Relaxed structures from a DFT study of the 180° domain wall on (11-20) in wurtzite Al0.875Sc0.125N

They can include metastable forms and reference structures, such as a clean host or a free molecule. Learned potentials proposed many of the starting structures, and made any amorphous part.

The alloy with the wall at one place (105 Al, 120 N and 15 Sc atoms), relaxed in r2SCAN+rVV10:
240
Lattice="9.9954 0 0.0012 0 10.9459 0.0167 0.0025 2.7719 23.7789" pbc="T T T"
N 7.841 3.027 0.818
N 0.314 4.835 0.847
Al 7.254 4.822 0.797
N 5.321 4.883 0.84
N 7.885 8.313 0.809
Al 9.774 8.425 0.827
N 2.788 8.504 0.798
Al 4.74 8.452 0.828
N 0.194 10.297 0.822
Al 2.183 10.278 0.837
Sc 7.518 10.287 0.803
Al 9.76 3.049 0.852
N 2.76 3.068 0.882
Al 4.695 3.129 0.899
Al 2.22 4.847 0.867
N 5.418 10.143 0.868
N 7.876 5.789 2.274
N 2.696 0.297 2.365
N 0.31 2.116 2.403
Al 2.192 2.111 2.391
Al 7.269 2.141 2.408
N 5.381 2.259 2.403
N 2.798 5.773 2.401
Al 4.705 5.76 2.379
Al 9.749 5.766 2.376
N 5.329 7.539 2.364
Al 7.231 7.547 2.352
N 0.357 7.574 2.403
Al 2.248 7.593 2.355
Al 9.75 0.31 2.456
Sc 4.8 11.226 2.452
N 7.843 0.353 2.558
N 2.89 8.579 3.826
Al 2.224 4.797 3.947
N 5.213 4.827 3.919
Al 4.782 8.463 3.928
N 7.815 8.475 3.936
N 7.887 2.905 4.01
N 2.795 2.98 3.961
Al 4.708 3.036 3.969
Al 9.759 2.996 3.999
N 0.285 4.843 3.978
Sc 7.284 4.846 3.987
Al 9.717 8.492 3.956
N 0.322 10.307 3.999
Al 2.226 10.336 3.962
Al 7.273 10.306 4.058
N 5.388 10.23 4.157
N 5.318 7.458 5.432
N 5.325 2.111 5.508
N 2.828 5.59 5.524
Al 4.721 5.673 5.495
N 0.231 7.605 5.545
Sc 2.304 7.582 5.535
Al 7.248 7.584 5.53
N 2.825 11.232 5.549
N 0.352 2.104 5.57
Al 2.247 2.103 5.557
Al 7.248 2.078 5.562
Al 9.751 5.769 5.582
N 7.863 11.233 5.596
Al 9.75 11.24 5.569
Al 4.744 11.263 5.587
N 7.885 5.834 5.689
N 5.395 4.75 6.979
N 2.832 2.997 7.143
Al 4.75 2.993 7.09
N 7.845 3.014 7.125
Al 9.747 3.013 7.136
N 0.313 4.834 7.143
Al 2.224 4.806 7.107
Al 7.272 4.825 7.132
N 7.743 8.547 7.102
Al 9.694 8.525 7.114
Sc 4.867 8.578 7.137
N 0.311 10.338 7.143
N 2.799 8.609 7.233
Al 2.223 10.372 7.154
Al 7.268 10.403 7.163
N 5.391 10.548 7.178
N 2.799 5.845 8.57
N 0.338 2.124 8.715
Al 2.244 2.085 8.708
Al 7.245 2.134 8.698
N 5.342 2.168 8.691
Sc 4.874 5.741 8.708
Al 9.692 5.758 8.703
N 0.282 7.586 8.674
Al 2.206 7.628 8.701
Al 7.291 7.634 8.712
N 2.834 11.248 8.715
Al 4.74 11.309 8.742
N 7.847 11.292 8.72
Al 9.743 11.262 8.709
N 7.738 5.753 8.75
N 5.429 7.677 8.862
N 7.908 8.637 10.151
Al 9.769 8.555 10.23
N 2.874 2.872 10.293
Al 4.755 2.964 10.295
N 7.828 2.999 10.281
Al 9.721 3.01 10.296
N 0.222 4.836 10.273
Sc 2.287 4.841 10.297
N 2.801 8.517 10.289
Al 4.719 8.551 10.34
Al 2.25 10.342 10.286
N 5.322 10.338 10.282
N 0.361 10.355 10.26
Al 7.231 10.378 10.257
Al 7.236 4.79 10.36
N 5.306 4.766 10.495
N 5.359 1.991 11.736
Al 7.252 2.079 11.83
Al 9.747 5.763 11.838
N 0.255 7.584 11.789
Al 2.226 7.626 11.844
Al 4.751 11.215 11.837
N 7.815 11.25 11.829
Al 9.733 11.25 11.801
Al 2.268 2.044 11.853
N 0.345 2.102 11.862
N 7.844 5.65 11.88
Al 4.725 5.877 11.925
Sc 7.384 7.623 11.857
N 5.263 7.659 11.894
N 2.825 11.211 11.862
N 2.797 5.883 11.964
Al 0.389 8.505 13.446
N 9.794 10.251 13.386
N 7.376 3.035 13.473
Al 0.458 3.098 13.489
N 2.444 3.064 13.492
Sc 5.26 3.076 13.469
Al 7.951 4.805 13.537
N 9.898 4.862 13.492
N 2.315 8.54 13.486
Al 5.4 8.565 13.545
Al 2.933 10.311 13.52
N 4.855 10.346 13.526
Al 7.891 10.352 13.51
Al 2.893 4.926 13.571
N 4.789 5.04 13.57
N 7.285 8.616 13.651
N 9.765 7.524 14.903
Al 2.932 7.628 15.027
Sc 0.362 11.307 15.046
Al 2.942 2.129 15.099
Al 7.909 2.192 15.059
N 9.802 2.328 15.061
Al 0.418 5.773 15.053
N 2.314 5.816 15.121
Al 5.429 5.832 15.091
N 7.333 5.777 15.07
N 4.841 7.635 15.078
Al 7.9 7.591 15.064
Al 5.441 11.248 15.086
N 2.431 11.276 15.056
N 7.375 11.303 15.077
N 4.819 2.062 15.193
N 2.355 8.621 16.514
N 2.319 3.043 16.634
N 7.334 3.072 16.645
Al 2.924 4.841 16.646
N 4.837 4.857 16.61
Sc 0.293 8.526 16.632
Al 5.47 8.513 16.629
Al 2.973 10.383 16.635
Al 0.415 3.11 16.66
Al 5.428 3.054 16.652
Al 7.92 4.882 16.651
N 9.816 4.914 16.658
N 7.43 8.513 16.685
N 4.9 10.329 16.671
Al 7.868 10.392 16.694
N 9.729 10.467 16.788
N 4.901 7.526 18.113
Al 2.917 2.157 18.215
N 4.819 2.16 18.18
Al 7.924 2.165 18.208
N 9.832 2.19 18.235
N 2.28 5.616 18.227
Al 5.44 5.734 18.172
N 7.357 5.777 18.234
Sc 2.831 7.593 18.223
N 2.337 11.286 18.209
Al 5.411 11.324 18.217
Al 0.406 5.72 18.27
Al 7.959 7.586 18.284
Al 0.429 11.326 18.273
N 7.312 11.305 18.256
N 9.889 7.529 18.396
Al 5.414 3.033 19.729
N 4.793 4.808 19.68
N 2.309 3.029 19.805
Al 0.42 3.058 19.814
N 7.331 3.067 19.763
Al 2.904 4.822 19.797
Al 7.942 4.873 19.808
Sc 5.406 8.591 19.796
N 7.489 8.568 19.823
Al 2.898 10.44 19.828
Al 7.958 10.405 19.808
N 9.856 10.408 19.837
N 4.783 10.522 19.784
N 9.842 4.854 19.852
Al 0.417 8.577 19.89
N 2.327 8.642 19.941
N 4.769 13.055 21.225
Al 7.929 13.12 21.332
Al 0.445 5.814 21.392
N 2.369 5.814 21.379
Sc 5.368 5.828 21.4
N 7.457 5.85 21.362
Al 7.997 7.647 21.398
N 9.889 7.633 21.449
Al 0.433 11.297 21.406
N 2.315 11.311 21.408
Al 5.42 11.308 21.368
N 7.337 11.297 21.388
Al 2.893 13.093 21.361
N 9.837 13.102 21.388
Al 2.877 7.676 21.469
N 4.737 7.742 21.509
N 7.392 3.185 22.797
Al 0.402 3.104 22.926
Sc 5.294 3.07 22.936
Al 7.981 4.93 22.912
N 7.339 8.548 22.908
Al 7.943 10.314 22.911
Al 2.908 10.369 22.928
N 4.833 10.398 22.928
N 9.871 10.352 22.926
N 2.36 3.083 22.959
Al 2.849 4.925 23.006
N 9.914 4.912 22.972
Al 0.435 8.576 22.975
N 2.337 8.589 23.011
Al 5.412 8.626 22.98
N 4.741 4.98 23.103

The alloy with the wall at one place (105 Al, 120 N and 15 Sc atoms), relaxed in r2SCAN+rVV10:
240
Lattice="9.9954 0 -0.0031 0 10.9459 0.0161 -0.0077 2.7705 23.7752" pbc="T T T"
N 0.37 10.206 0.703
N 2.776 3.037 0.762
Sc 4.894 3.037 0.791
N 7.714 2.991 0.837
Al 9.699 3.056 0.808
N 0.258 4.823 0.812
N 2.892 8.513 0.805
Al 4.783 8.517 0.841
Al 9.741 8.474 0.778
Al 2.274 10.268 0.793
N 5.298 10.312 0.839
Al 2.202 4.826 0.874
Al 7.271 4.835 0.872
N 5.373 5.002 0.884
Al 7.216 10.319 0.878
N 7.833 8.572 0.98
N 0.393 7.495 2.233
Al 2.245 2.154 2.348
Al 2.266 7.563 2.301
N 2.773 0.316 2.353
N 7.735 0.294 2.424
Sc 9.807 0.318 2.359
Al 7.216 2.092 2.445
N 0.356 2.291 2.38
N 2.822 5.74 2.419
Al 9.739 5.739 2.368
Al 4.724 5.789 2.409
N 7.843 5.779 2.412
N 5.313 7.588 2.38
Al 7.203 7.583 2.43
Al 4.707 11.211 2.418
N 5.335 2.02 2.51
N 2.81 8.554 3.832
N 5.334 4.808 3.911
Al 4.727 8.494 3.917
N 2.816 2.998 3.95
Al 4.721 3.013 3.964
N 7.838 3.039 3.965
Al 9.742 3.073 3.98
Al 2.229 4.803 3.972
Al 7.235 4.842 3.96
N 0.321 4.885 3.99
N 7.691 8.505 4.005
Sc 9.771 8.468 3.964
N 5.265 10.309 3.988
Al 7.176 10.328 3.993
Al 2.282 10.365 3.975
N 0.412 10.395 4.103
N 5.256 7.473 5.428
Al 2.233 2.117 5.543
N 5.321 2.127 5.497
Al 7.228 2.128 5.519
Al 4.754 5.65 5.488
N 7.801 5.749 5.537
Al 7.194 7.552 5.541
Al 4.73 11.289 5.529
N 7.826 11.262 5.529
N 0.33 2.145 5.551
N 2.865 5.562 5.562
Al 9.702 5.726 5.582
Sc 2.321 7.547 5.582
N 2.829 11.251 5.57
Al 9.732 11.283 5.587
N 0.255 7.507 5.705
N 5.375 4.759 7.013
N 2.813 2.998 7.141
Al 4.731 2.993 7.053
N 7.843 3.018 7.071
Al 9.729 3.021 7.118
Al 2.196 4.794 7.141
Al 7.254 4.822 7.099
N 7.73 8.528 7.117
Sc 4.834 8.57 7.141
Al 7.254 10.393 7.114
N 5.379 10.513 7.095
N 0.288 4.825 7.15
Al 9.684 8.521 7.17
N 0.281 10.35 7.159
Al 2.198 10.378 7.157
N 2.768 8.596 7.283
N 5.373 2.074 8.546
Al 7.25 2.119 8.618
N 0.306 2.119 8.699
Al 2.207 2.124 8.72
N 2.671 5.779 8.71
Sc 4.763 5.784 8.713
N 7.792 5.798 8.672
Al 9.712 5.784 8.702
N 0.259 7.61 8.745
Al 7.271 7.62 8.738
N 2.813 11.28 8.718
Al 4.721 11.276 8.676
N 7.827 11.254 8.714
Al 9.716 11.256 8.73
Al 2.156 7.615 8.765
N 5.413 7.683 8.855
N 7.788 3.12 10.122
Al 9.744 3.074 10.229
Al 2.234 10.322 10.245
N 5.275 10.335 10.222
Al 7.203 10.28 10.223
Sc 4.832 3.032 10.254
N 2.712 3.058 10.288
N 0.232 4.879 10.285
Al 2.157 4.851 10.278
Al 7.292 4.916 10.279
N 2.773 8.526 10.294
N 7.841 8.532 10.258
Al 4.7 8.568 10.302
Al 9.741 8.559 10.282
N 0.311 10.34 10.263
N 5.396 4.942 10.418
Al 2.851 2.082 11.921
Sc 7.804 2.104 11.913
N 9.915 2.141 11.893
Al 0.361 5.824 11.939
N 2.278 5.811 11.909
Al 2.882 7.585 11.933
N 4.8 7.639 11.933
Al 7.922 7.624 11.912
N 9.84 7.624 11.933
N 7.28 11.11 11.896
N 2.328 11.239 11.892
Al 5.374 11.159 11.919
Al 0.416 11.268 11.913
N 4.797 1.954 11.959
N 7.396 5.825 11.974
Al 5.457 5.9 11.989
N 7.26 8.576 13.368
Al 2.902 10.347 13.439
Al 0.435 3.061 13.479
N 2.384 3.077 13.482
Al 2.876 4.923 13.453
Al 7.937 4.869 13.525
N 9.84 4.872 13.495
N 4.747 5.054 13.484
Al 0.437 8.531 13.477
N 2.337 8.525 13.485
Al 5.38 8.537 13.461
N 4.794 10.32 13.488
Al 7.905 10.325 13.452
N 9.802 10.337 13.455
Sc 5.283 3.075 13.574
N 7.343 3.103 13.621
N 2.244 11.336 14.895
Al 2.924 7.564 15.034
N 4.877 7.609 15.046
N 9.889 7.601 15.036
Al 0.374 11.283 15.007
Al 2.869 2.14 15.09
Al 7.911 2.143 15.121
N 9.819 2.155 15.062
N 7.265 5.649 15.097
Al 0.428 5.782 15.07
N 2.325 5.762 15.054
Al 5.378 5.788 15.078
Sc 7.824 7.61 15.077
Al 5.413 11.211 15.054
N 7.349 11.249 15.051
N 4.76 2.027 15.265
N 4.825 10.256 16.54
Al 0.395 3.071 16.639
N 2.286 3.07 16.639
Al 2.891 4.87 16.634
N 4.798 4.866 16.618
N 9.806 4.884 16.638
N 2.277 8.344 16.597
Al 0.409 8.471 16.629
Al 5.394 8.498 16.634
Sc 2.765 10.333 16.612
N 9.915 10.345 16.627
N 7.312 3.037 16.693
Al 5.396 3.077 16.694
Al 7.896 4.845 16.666
Al 7.959 10.371 16.652
N 7.295 8.611 16.798
N 4.762 7.524 18.103
Al 2.873 2.233 18.247
N 9.825 2.188 18.22
N 2.301 5.745 18.23
Al 0.4 5.777 18.223
Al 5.392 5.763 18.184
N 7.31 5.804 18.216
Al 2.875 7.553 18.168
N 9.822 7.596 18.21
Al 0.394 11.319 18.242
Sc 5.373 11.327 18.203
N 7.468 11.298 18.202
Al 7.932 2.178 18.252
N 4.758 2.337 18.275
Al 7.928 7.617 18.26
N 2.299 11.397 18.324
N 2.31 8.6 19.652
Al 0.407 3.083 19.795
N 2.299 3.077 19.821
Al 5.396 3.128 19.831
N 7.306 3.106 19.794
Al 2.901 4.859 19.8
N 4.816 4.934 19.79
Al 7.898 4.895 19.783
N 9.793 4.888 19.789
Al 0.396 8.549 19.76
Sc 5.367 8.495 19.823
N 7.467 8.537 19.85
Al 2.836 10.415 19.825
Al 7.968 10.381 19.772
N 9.864 10.379 19.804
N 4.708 10.414 19.899
N 7.261 11.388 21.191
Al 5.383 11.342 21.347
Al 7.904 13.14 21.345
N 9.807 13.113 21.347
N 2.244 5.631 21.378
Al 0.377 5.74 21.392
Al 5.43 5.762 21.376
N 7.345 5.778 21.369
Sc 2.756 7.609 21.435
Al 7.986 7.575 21.399
N 9.93 7.609 21.389
Al 0.407 11.299 21.395
N 2.311 11.297 21.424
Al 2.898 13.111 21.377
N 4.794 13.115 21.369
N 4.822 7.525 21.549
N 4.812 4.773 22.814
Al 5.392 3.037 22.918
N 7.317 3.044 22.943
Al 0.414 3.072 22.897
N 2.333 3.06 22.929
Al 2.901 4.821 22.918
Al 7.867 4.841 22.939
N 7.356 8.393 22.937
N 4.961 10.392 22.943
Sc 7.691 10.393 22.937
N 9.79 10.381 22.9
N 9.778 4.857 22.962
Al 0.366 8.618 22.976
Al 5.428 8.55 22.971
Al 2.942 10.399 22.955
N 2.282 8.685 23.103

The alloy with the wall at one place (105 Al, 120 N and 15 Sc atoms), relaxed in r2SCAN+rVV10:
240
Lattice="9.9954 0 0 0 10.9459 0 -0.0152 2.8054 23.7711" pbc="T T T"
N 0.372 10.205 0.704
N 2.779 3.035 0.761
Sc 4.898 3.037 0.789
N 7.717 2.99 0.838
Al 9.701 3.055 0.812
N 0.261 4.822 0.812
N 2.895 8.512 0.805
Al 4.786 8.516 0.841
Al 9.743 8.473 0.782
Al 2.276 10.267 0.793
N 5.301 10.311 0.838
Al 2.204 4.825 0.873
Al 7.275 4.834 0.871
N 5.376 5.001 0.88
Al 7.22 10.318 0.878
N 7.836 8.571 0.981
N 0.395 7.494 2.235
Al 2.248 2.151 2.345
Al 2.269 7.561 2.3
N 2.776 0.313 2.353
N 7.738 0.292 2.426
Sc 9.81 0.316 2.365
Al 7.22 2.09 2.447
N 0.358 2.29 2.383
N 2.825 5.738 2.417
Al 9.743 5.738 2.372
Al 4.727 5.787 2.404
N 7.846 5.777 2.412
N 5.316 7.586 2.379
Al 7.206 7.582 2.43
Al 4.71 11.208 2.401
N 5.339 2.016 2.505
N 2.814 8.552 3.831
N 2.819 2.995 3.947
N 5.337 4.804 3.901
Al 4.731 8.49 3.918
Al 4.726 3.008 3.959
N 7.841 3.037 3.97
Al 9.744 3.071 3.988
Al 2.233 4.8 3.97
Al 7.238 4.84 3.96
N 0.324 4.883 3.991
N 7.693 8.502 4.007
Sc 9.772 8.466 3.971
N 5.267 10.304 3.987
Al 7.179 10.325 3.996
Al 2.286 10.362 3.976
N 0.415 10.394 4.108
N 5.259 7.469 5.431
Al 2.231 2.112 5.535
N 5.328 2.116 5.486
Al 7.234 2.122 5.524
Al 4.756 5.646 5.476
N 7.807 5.747 5.536
Al 7.197 7.551 5.544
Al 4.734 11.282 5.528
N 7.828 11.257 5.533
N 0.328 2.145 5.56
N 2.868 5.561 5.558
Al 9.707 5.726 5.586
Sc 2.322 7.543 5.579
N 2.831 11.246 5.572
Al 9.732 11.282 5.593
N 0.258 7.507 5.71
Al 4.723 2.989 7.031
N 5.387 4.735 6.98
N 2.818 3.004 7.12
N 7.848 3.011 7.089
Al 9.735 3.02 7.145
Al 2.203 4.795 7.145
Al 7.257 4.81 7.093
N 7.746 8.532 7.118
Sc 4.817 8.569 7.144
Al 7.259 10.391 7.128
N 5.389 10.502 7.092
N 0.297 4.823 7.152
Al 9.685 8.524 7.184
N 0.284 10.351 7.168
Al 2.191 10.371 7.163
N 2.758 8.594 7.286
N 5.311 2.061 8.517
Al 7.21 2.111 8.611
N 0.341 2.13 8.706
Al 2.258 2.104 8.674
N 2.682 5.783 8.693
Sc 4.818 5.783 8.672
N 7.776 5.783 8.659
Al 9.737 5.79 8.686
N 0.222 7.605 8.745
Al 2.159 7.589 8.738
Al 7.295 7.601 8.709
N 2.804 11.273 8.696
Al 4.727 11.272 8.651
N 7.825 11.28 8.698
Al 9.741 11.295 8.715
N 5.406 7.663 8.811
N 7.308 3.13 10.189
Sc 5.193 3.035 10.302
Al 0.467 3.089 10.339
N 2.427 3.069 10.327
Al 7.891 4.876 10.329
N 7.402 8.523 10.344
Al 2.906 10.295 10.32
N 4.828 10.315 10.305
Al 7.916 10.305 10.334
Al 2.837 4.918 10.387
N 9.831 4.865 10.355
Al 0.367 8.55 10.386
N 2.287 8.526 10.371
Al 5.47 8.571 10.401
N 9.831 10.347 10.355
N 4.722 4.977 10.513
N 4.743 1.949 11.947
N 0.007 2.14 11.905
Al 2.853 2.083 11.917
Sc 7.91 2.13 11.858
Al 0.383 5.806 11.915
N 2.266 5.831 11.921
N 7.328 5.793 11.915
Al 2.906 7.627 11.898
Al 7.923 7.616 11.892
N 9.812 7.613 11.933
N 4.809 7.669 11.91
N 7.269 11.135 11.875
Al 0.45 11.236 11.893
N 2.327 11.213 11.861
Al 5.385 11.165 11.89
Al 5.408 5.879 11.957
N 7.268 8.572 13.369
Al 2.911 10.35 13.441
Al 0.454 3.068 13.505
N 2.396 3.087 13.492
Al 2.882 4.932 13.474
Al 7.919 4.862 13.504
N 9.833 4.877 13.491
N 4.753 5.055 13.5
Al 0.434 8.526 13.486
N 2.345 8.527 13.485
Al 5.382 8.543 13.471
N 4.809 10.333 13.486
Al 7.899 10.333 13.451
N 9.805 10.339 13.458
Sc 5.289 3.065 13.556
N 7.361 3.08 13.581
N 2.249 11.344 14.888
Al 2.925 7.568 15.034
N 4.879 7.611 15.049
N 9.889 7.602 15.044
Al 0.378 11.284 15.003
Al 2.881 2.147 15.09
Al 7.914 2.143 15.106
N 9.823 2.157 15.07
N 7.27 5.643 15.082
Al 0.424 5.784 15.068
N 2.321 5.768 15.063
Al 5.383 5.789 15.081
Sc 7.824 7.609 15.077
Al 5.419 11.216 15.052
N 7.354 11.25 15.051
N 4.771 2.034 15.259
N 4.826 10.261 16.54
Al 0.4 3.072 16.642
N 2.291 3.072 16.641
Al 2.894 4.873 16.639
N 4.801 4.87 16.622
N 9.808 4.885 16.641
N 2.28 8.349 16.598
Al 0.413 8.474 16.631
Al 5.396 8.503 16.635
Sc 2.767 10.338 16.61
N 9.92 10.348 16.629
Al 7.964 10.373 16.65
N 7.317 3.038 16.682
Al 5.401 3.082 16.69
Al 7.9 4.845 16.659
N 7.297 8.613 16.797
N 4.765 7.527 18.104
Al 2.878 2.235 18.247
Al 7.935 2.18 18.246
N 9.829 2.189 18.223
N 2.304 5.748 18.233
Al 0.402 5.779 18.222
Al 5.395 5.766 18.185
N 7.314 5.805 18.211
Al 2.878 7.556 18.169
N 9.825 7.598 18.214
Al 0.398 11.321 18.242
Sc 5.377 11.329 18.202
N 7.472 11.3 18.2
N 4.763 2.339 18.272
Al 7.931 7.619 18.259
N 2.302 11.399 18.323
N 2.313 8.601 19.653
Al 0.41 3.084 19.795
N 2.303 3.078 19.821
Al 5.4 3.13 19.829
N 7.31 3.107 19.791
Al 2.904 4.86 19.8
N 4.819 4.935 19.79
Al 7.901 4.896 19.78
N 9.796 4.889 19.792
Sc 5.37 8.497 19.824
N 7.471 8.539 19.849
Al 0.4 8.551 19.76
Al 2.839 10.416 19.824
Al 7.972 10.383 19.771
N 9.867 10.38 19.807
N 4.711 10.416 19.898
N 7.264 11.389 21.19
Al 5.387 11.343 21.346
Al 7.907 13.142 21.343
N 9.81 13.114 21.35
N 2.247 5.631 21.378
Al 0.38 5.741 21.392
Al 5.434 5.762 21.375
N 7.348 5.778 21.368
Sc 2.76 7.609 21.435
Al 7.99 7.576 21.398
N 9.933 7.61 21.392
Al 0.41 11.3 21.395
N 2.314 11.298 21.424
Al 2.901 13.112 21.376
N 4.798 13.116 21.368
N 4.826 7.525 21.548
N 4.815 4.772 22.813
Al 5.396 3.037 22.917
N 7.321 3.044 22.942
Al 0.417 3.072 22.898
N 2.336 3.059 22.93
Al 2.904 4.821 22.918
Al 7.871 4.841 22.939
N 7.36 8.393 22.936
N 4.964 10.392 22.942
Sc 7.694 10.394 22.936
N 9.793 10.381 22.903
N 9.781 4.857 22.966
Al 0.368 8.618 22.976
Al 5.433 8.55 22.969
Al 2.945 10.399 22.955
N 2.284 8.685 23.102

The alloy with the wall at one place (105 Al, 120 N and 15 Sc atoms), relaxed in r2SCAN+rVV10:
240
Lattice="9.9954 0 0 0 10.9459 0 -0.0152 2.8054 23.7711" pbc="T T T"
N 0.377 10.206 0.707
N 2.784 3.037 0.766
Sc 4.902 3.037 0.796
N 7.72 2.991 0.841
Al 9.705 3.056 0.815
N 0.265 4.823 0.815
N 2.899 8.513 0.808
Al 4.79 8.517 0.844
Al 9.747 8.474 0.785
Al 2.281 10.268 0.796
N 5.304 10.313 0.843
Al 2.209 4.826 0.876
Al 7.278 4.835 0.875
N 5.379 5.001 0.886
Al 7.223 10.319 0.882
N 7.84 8.572 0.983
N 0.4 7.494 2.237
Al 2.273 7.563 2.304
N 2.781 0.315 2.356
N 7.742 0.293 2.428
Sc 9.814 0.317 2.366
Al 7.223 2.092 2.45
Al 2.253 2.153 2.351
N 0.364 2.291 2.383
N 2.829 5.739 2.421
Al 9.746 5.739 2.375
Al 4.731 5.788 2.411
N 7.85 5.778 2.415
N 5.32 7.588 2.383
Al 7.21 7.583 2.432
Al 4.714 11.21 2.407
N 5.343 2.019 2.517
N 2.818 8.554 3.834
N 5.341 4.807 3.913
Al 4.735 8.493 3.92
N 2.824 2.997 3.953
Al 4.729 3.012 3.971
N 7.845 3.038 3.969
Al 9.749 3.071 3.986
Al 2.236 4.802 3.973
Al 7.242 4.841 3.963
N 0.328 4.883 3.993
N 7.699 8.504 4.008
Sc 9.778 8.467 3.972
N 5.272 10.309 3.995
Al 7.184 10.327 3.997
Al 2.29 10.364 3.978
N 0.42 10.394 4.106
N 5.264 7.473 5.431
Al 2.241 2.118 5.544
N 5.328 2.127 5.507
Al 7.235 2.126 5.523
Al 4.76 5.651 5.489
N 7.809 5.748 5.538
Al 7.202 7.551 5.543
Al 4.738 11.29 5.536
N 7.834 11.26 5.532
N 0.338 2.144 5.553
N 2.872 5.561 5.562
Al 9.71 5.724 5.589
Sc 2.329 7.545 5.583
N 2.837 11.251 5.573
Al 9.74 11.281 5.593
N 0.263 7.504 5.709
N 5.384 4.758 7.01
N 2.823 3 7.142
Al 4.742 2.994 7.067
N 7.845 3.014 7.074
Al 9.731 3.015 7.125
Al 2.204 4.795 7.145
Al 7.262 4.819 7.1
N 7.739 8.529 7.118
Sc 4.84 8.574 7.141
Al 7.265 10.396 7.122
N 5.39 10.521 7.106
N 0.294 4.821 7.156
Al 9.694 8.518 7.179
N 0.292 10.346 7.161
Al 2.211 10.379 7.161
N 2.776 8.598 7.282
N 5.373 2.099 8.584
Al 7.26 2.129 8.636
N 0.312 2.109 8.695
Al 2.208 2.119 8.703
N 2.689 5.779 8.706
Sc 4.788 5.77 8.713
N 7.786 5.79 8.675
Al 9.715 5.781 8.706
Al 7.276 7.617 8.728
N 7.833 11.25 8.721
Al 9.727 11.246 8.732
N 2.83 11.278 8.72
Al 4.746 11.282 8.688
N 0.261 7.61 8.753
Al 2.17 7.618 8.76
N 5.412 7.681 8.85
N 7.859 3.138 10.114
Al 9.755 3.073 10.236
Sc 4.758 3.02 10.307
N 2.655 3.056 10.298
N 0.266 4.895 10.306
Al 2.152 4.886 10.299
Al 7.285 4.917 10.307
N 2.808 8.526 10.309
N 7.835 8.503 10.282
Al 9.719 8.522 10.325
Al 4.708 8.552 10.328
N 0.352 10.321 10.275
Al 2.242 10.338 10.267
N 5.31 10.342 10.264
Al 7.221 10.296 10.264
N 5.414 4.934 10.462
Al 2.167 2.098 11.844
N 2.762 5.81 11.821
Al 2.233 7.603 11.843
Al 7.198 7.602 11.811
N 7.892 11.078 11.801
Al 4.733 11.217 11.829
Al 9.779 11.192 11.836
N 2.785 11.27 11.81
N 5.388 1.965 11.882
N 0.193 2.117 11.871
Sc 7.484 2.099 11.855
N 7.829 5.823 11.886
Al 9.738 5.833 11.868
Al 4.696 5.882 11.885
N 0.318 7.616 11.868
N 5.268 7.642 11.857
N 7.274 8.596 13.395
Al 0.384 3.076 13.535
N 2.356 3.068 13.482
Al 2.848 4.894 13.488
Al 7.924 4.861 13.543
N 9.857 4.875 13.517
N 4.739 5.029 13.525
Al 0.446 8.536 13.523
N 2.37 8.529 13.5
Al 5.373 8.568 13.486
Al 2.885 10.34 13.465
N 4.8 10.338 13.491
Al 7.929 10.305 13.486
N 9.85 10.309 13.517
Sc 5.291 3.073 13.569
N 7.382 3.105 13.635
N 2.25 11.344 14.9
Al 2.938 7.564 15.03
N 4.878 7.611 15.045
Al 5.423 11.219 15.042
Al 0.39 11.283 15.023
Al 2.873 2.144 15.082
Al 7.912 2.142 15.128
N 9.815 2.147 15.09
N 7.265 5.654 15.097
Al 0.432 5.784 15.076
N 2.32 5.768 15.061
Al 5.384 5.791 15.074
Sc 7.833 7.61 15.069
N 9.894 7.594 15.05
N 7.354 11.252 15.05
N 4.761 2.03 15.26
N 4.836 10.26 16.536
N 2.292 3.072 16.638
Al 2.897 4.873 16.64
N 4.803 4.872 16.623
N 9.808 4.884 16.647
N 2.285 8.346 16.596
Al 0.417 8.473 16.638
Al 5.402 8.501 16.633
Sc 2.778 10.334 16.616
N 9.921 10.345 16.642
N 7.312 3.038 16.698
Al 0.401 3.073 16.654
Al 5.397 3.081 16.692
Al 7.897 4.846 16.668
Al 7.965 10.371 16.655
N 7.303 8.61 16.796
N 4.769 7.527 18.103
Al 2.88 2.235 18.248
N 9.831 2.188 18.232
N 2.306 5.747 18.234
Al 0.404 5.778 18.227
Al 5.398 5.766 18.186
N 7.315 5.806 18.218
Al 2.882 7.555 18.169
N 9.829 7.597 18.218
Al 0.401 11.319 18.249
Sc 5.379 11.329 18.202
N 7.474 11.299 18.204
Al 7.936 2.18 18.256
N 4.763 2.339 18.275
Al 7.934 7.618 18.261
N 2.306 11.398 18.326
N 2.317 8.601 19.654
Al 0.413 3.084 19.801
N 2.306 3.078 19.823
Al 5.401 3.13 19.832
N 7.312 3.107 19.799
Al 2.907 4.86 19.803
N 4.821 4.936 19.793
Al 7.903 4.896 19.786
N 9.798 4.889 19.797
Sc 5.373 8.497 19.825
Al 0.403 8.55 19.764
Al 2.844 10.416 19.827
Al 7.975 10.382 19.775
N 9.87 10.379 19.813
N 7.474 8.538 19.851
N 4.715 10.416 19.9
N 7.268 11.389 21.194
Al 5.39 11.343 21.349
Al 7.911 13.142 21.348
N 2.251 5.632 21.382
Al 0.384 5.741 21.396
Al 5.437 5.763 21.379
N 7.351 5.779 21.372
Sc 2.763 7.61 21.437
Al 7.992 7.576 21.401
N 9.937 7.61 21.396
Al 0.413 11.3 21.399
N 2.318 11.298 21.427
Al 2.904 13.112 21.379
N 4.801 13.116 21.372
N 9.813 13.114 21.355
N 4.829 7.526 21.551
N 4.819 4.774 22.818
Al 5.399 3.038 22.921
N 7.324 3.045 22.946
Al 0.421 3.072 22.902
N 2.341 3.061 22.933
Al 2.909 4.822 22.922
Al 7.873 4.842 22.942
N 7.362 8.393 22.94
N 4.968 10.392 22.945
Sc 7.697 10.394 22.94
N 9.797 10.381 22.907
N 9.784 4.857 22.969
Al 0.372 8.619 22.979
Al 5.435 8.55 22.974
Al 2.95 10.399 22.958
N 2.288 8.686 23.105
